Relaxed crystal structures

LiMnGe (F-43m), relaxed in PBE:
{"group": "F-43m", "cell": {"a": 5.941}, "sites": [["Mn", "4a", 0, 0, 0], ["Li", "4b", 0.5, 0.5, 0.5], ["Ge", "4c", 0.25, 0.25, 0.25]]}

MnCuGe (P63mc), relaxed in r2SCAN:
{"group": "P6_3mc", "cell": {"a": 4.084, "c": 6.106}, "sites": [["Mn", "2a", 0, 0, 0], ["Ge", "2b", "1/3", "2/3", 0.2178], ["Cu", "2b", "1/3", "2/3", 0.8073]]}

MnCuGe (F-43m), relaxed in PBE:
{"group": "F-43m", "cell": {"a": 5.755}, "sites": [["Mn", "4a", 0, 0, 0], ["Ge", "4b", 0.5, 0.5, 0.5], ["Cu", "4c", 0.25, 0.25, 0.25]]}

NaMnGe (P63/mmc), relaxed in r2SCAN:
{"group": "P6_3/mmc", "cell": {"a": 4.634, "c": 5.924}, "sites": [["Na", "2a", 0, 0, 0], ["Mn", "2c", "1/3", "2/3", 0.25], ["Ge", "2d", "1/3", "2/3", 0.75]]}
